Relaxed structures: Ru on CdS(0001)

The contact is strained to fit the semiconductor's face, in one or more orientations, and the learned potential PET-MAD chose the terminations. DFT then relaxed each cell, with the semiconductor's middle held.

A periodic cell with two interfaces (Cd20Ru56S25), relaxed in r2SCAN:
101
Lattice="0 7.2232 0 -6.2555 -3.6116 0 2.1211 1.7909 41.6116" pbc="T T T"
S -4.17 2.408 1.277
S 0 2.408 1.277
S -2.085 6.019 1.277
Cd -4.17 0 2.111
Cd -2.085 3.612 2.111
Cd 0 7.223 2.111
S -4.17 0 4.666
S -2.085 3.612 4.666
S 0 7.223 4.666
Cd -4.17 2.408 5.5
Cd 0 2.408 5.5
Cd -2.085 6.019 5.5
S 0.019 2.416 8.04
S -4.156 2.418 8.078
S -2.076 6.045 8.076
Cd -2.058 3.606 8.837
Cd -4.146 0.022 8.895
Cd -0.001 7.25 8.889
S -5.104 -0.178 11.38
S -5.606 3.726 11.415
S -1.857 4.143 11.378
S -2.263 0.853 11.465
Ru -5.394 -1.769 12.987
Ru -0.988 -0.2 13.049
Ru -1.983 2.481 13.018
Ru -0.161 4.441 12.969
Ru -3.739 0.313 13.106
Ru -4.598 2.901 13.25
Ru -2.8 4.954 13.277
Ru -0.423 2.886 15.143
Ru -4.018 -1.196 15.238
Ru -4.875 1.341 15.239
Ru -1.295 5.513 15.234
Ru -2.166 0.841 15.252
Ru -3.087 3.394 15.253
Ru 0.454 7.534 15.25
Ru -3.673 0.329 17.317
Ru 0.77 1.871 17.343
Ru -1.894 2.38 17.35
Ru -0.11 4.435 17.309
Ru -1.002 -0.186 17.361
Ru -4.588 2.909 17.36
Ru -2.79 4.96 17.355
Ru -3.086 3.403 19.446
Ru -1.305 5.459 19.448
Ru -3.991 -1.239 19.46
Ru -2.202 0.824 19.473
Ru -4.886 1.333 19.454
Ru -0.412 2.896 19.466
Ru 0.487 7.538 19.463
Ru -1.003 -0.192 21.583
Ru -3.678 0.321 21.574
Ru 0.776 1.858 21.584
Ru -1.894 2.377 21.58
Ru -4.577 2.901 21.595
Ru -0.112 4.447 21.578
Ru -2.784 4.961 21.6
Ru -3.98 -1.242 23.69
Ru -2.196 0.82 23.73
Ru -4.876 1.332 23.685
Ru -0.412 2.885 23.707
Ru -3.084 3.406 23.696
Ru -1.292 5.473 23.697
Ru 0.485 7.525 23.736
Ru -0.992 -0.186 25.831
Ru -3.711 0.3 25.778
Ru 0.788 1.854 25.82
Ru -4.562 2.873 25.804
Ru -0.096 4.439 25.802
Ru -2.792 4.975 25.822
Ru -1.891 2.37 25.87
Ru -3.995 -1.228 27.873
Ru -3.089 3.479 27.892
Ru 1.385 4.968 27.885
Ru -1.303 5.421 27.85
Ru 0.511 7.534 27.937
Ru -2.176 0.782 28.019
Ru -0.464 2.878 28.049
S -3.781 0.293 29.607
S -0.668 1.219 29.677
S -1.665 4.053 29.695
Cd 0.348 5.779 30.31
Cd -4.193 4.784 30.358
S -2.096 1.81 32.628
S -4.167 -1.865 32.767
S 0.043 5.45 32.752
Cd -4.077 0.626 33.533
Cd -2.048 4.116 33.544
Cd -0.106 0.664 33.577
S -4.134 0.587 36.111
S 0.036 0.587 36.111
S -2.049 4.199 36.111
Cd -4.134 -1.821 36.946
Cd -2.049 1.791 36.946
Cd 0.036 5.403 36.946
S -4.134 -1.821 39.5
S -2.049 1.791 39.5
S 0.036 5.403 39.5
Cd -4.134 0.587 40.334
Cd 0.036 0.587 40.334
Cd -2.049 4.199 40.334

A periodic cell with two interfaces (Cd27Ru72S33), relaxed in r2SCAN:
132
Lattice="8.3407 0 0 -4.1703 7.2232 0 -4.8396 3.5592 41.3935" pbc="T T T"
S 0 2.408 1.277
S 4.17 2.408 1.277
S -2.085 6.019 1.277
S 2.085 6.019 1.277
Cd -2.085 3.612 2.111
Cd 2.085 3.612 2.111
Cd -4.17 7.223 2.111
Cd 0 7.223 2.111
S -2.085 3.612 4.666
S 2.085 3.612 4.666
S -4.17 7.223 4.666
S 0 7.223 4.666
Cd 0 2.408 5.5
Cd 4.17 2.408 5.5
Cd -2.085 6.019 5.5
Cd 2.085 6.019 5.5
S 0.007 2.396 8.021
S 4.18 2.407 8.074
S -2.091 5.995 8.074
S 2.118 5.993 8.074
Cd 0.015 7.203 8.805
Cd -2.07 3.593 8.886
Cd 2.09 3.589 8.881
Cd -4.155 7.221 8.883
S 0.034 7.158 11.336
S -1.496 3.233 11.434
S 1.537 3.229 11.43
S 4.186 4.768 11.354
S -4.145 7.831 11.441
Ru -1.424 1.527 12.982
Ru 1.46 1.534 12.996
Ru -2.829 4.003 13.034
Ru 0.02 4.019 12.982
Ru 2.872 3.99 13.037
Ru -4.143 6.286 13.042
Ru 4.192 1.46 13.122
Ru -1.289 6.41 13.126
Ru 1.344 6.41 13.133
Ru -1.334 3.132 15.148
Ru 4.206 3.135 15.14
Ru 0.036 5.518 15.143
Ru -2.732 5.561 15.14
Ru -4.14 7.99 15.148
Ru -1.389 7.986 15.126
Ru 1.458 7.988 15.14
Ru 1.402 3.14 15.155
Ru 2.821 5.55 15.155
Ru 2.796 3.948 17.215
Ru -2.751 3.956 17.206
Ru -4.147 6.379 17.203
Ru 4.184 1.545 17.269
Ru -1.371 1.562 17.262
Ru 1.413 1.551 17.257
Ru 0.013 3.958 17.261
Ru -1.366 6.377 17.257
Ru 1.399 6.371 17.258
Ru 4.213 3.153 19.335
Ru 2.826 5.548 19.334
Ru -2.748 5.551 19.339
Ru 0.035 5.552 19.334
Ru 1.431 7.966 19.332
Ru 1.443 3.147 19.36
Ru -1.36 3.151 19.359
Ru -4.122 7.95 19.361
Ru -1.353 7.959 19.35
Ru -2.764 3.969 21.447
Ru 0.019 3.965 21.448
Ru -4.164 6.367 21.434
Ru -5.545 8.778 21.439
Ru -2.765 8.788 21.442
Ru 2.786 3.965 21.451
Ru -1.372 6.367 21.453
Ru 1.399 6.367 21.46
Ru 0.019 8.771 21.458
Ru -1.346 3.146 23.541
Ru 4.2 3.149 23.535
Ru -4.128 7.964 23.545
Ru -1.36 7.954 23.547
Ru 1.433 7.96 23.53
Ru 1.419 3.139 23.59
Ru -2.744 5.569 23.553
Ru 0.031 5.553 23.579
Ru 2.817 5.564 23.577
Ru -2.769 3.991 25.61
Ru 2.782 3.969 25.644
Ru -5.518 8.763 25.621
Ru -0.006 8.762 25.615
Ru 0.024 3.975 25.653
Ru -4.155 6.377 25.667
Ru -1.366 6.372 25.672
Ru 1.404 6.357 25.652
Ru -2.762 8.771 25.676
Ru -1.439 3.109 27.641
Ru 4.272 3.107 27.64
Ru 1.42 8.054 27.648
Ru 1.417 3.207 27.746
Ru -2.755 5.502 27.794
Ru 0.094 5.523 27.767
Ru 2.757 5.533 27.751
Ru -4.185 7.995 27.797
Ru -1.312 8.006 27.801
S -4.248 6.307 29.405
S -1.265 6.309 29.391
S -2.759 8.898 29.415
S -6.925 9.579 29.452
Cd -0.296 3.777 30.071
Cd 3.122 3.777 30.06
Cd 1.414 6.729 30.074
S -0.629 3.588 32.524
S 3.449 3.59 32.518
S 1.411 7.121 32.526
S -2.759 7.174 32.454
Cd -6.933 9.584 33.262
Cd -4.754 6.023 33.354
Cd -0.768 6.023 33.355
Cd -2.76 9.477 33.354
S -4.84 5.967 35.893
S -0.669 5.967 35.893
S -6.925 9.579 35.893
S -2.754 9.579 35.893
Cd -0.669 3.559 36.727
Cd 3.501 3.559 36.727
Cd -2.754 7.171 36.727
Cd 1.416 7.171 36.727
S -0.669 3.559 39.282
S 3.501 3.559 39.282
S -2.754 7.171 39.282
S 1.416 7.171 39.282
Cd -4.84 5.967 40.116
Cd -0.669 5.967 40.116
Cd -6.925 9.579 40.116
Cd -2.754 9.579 40.116
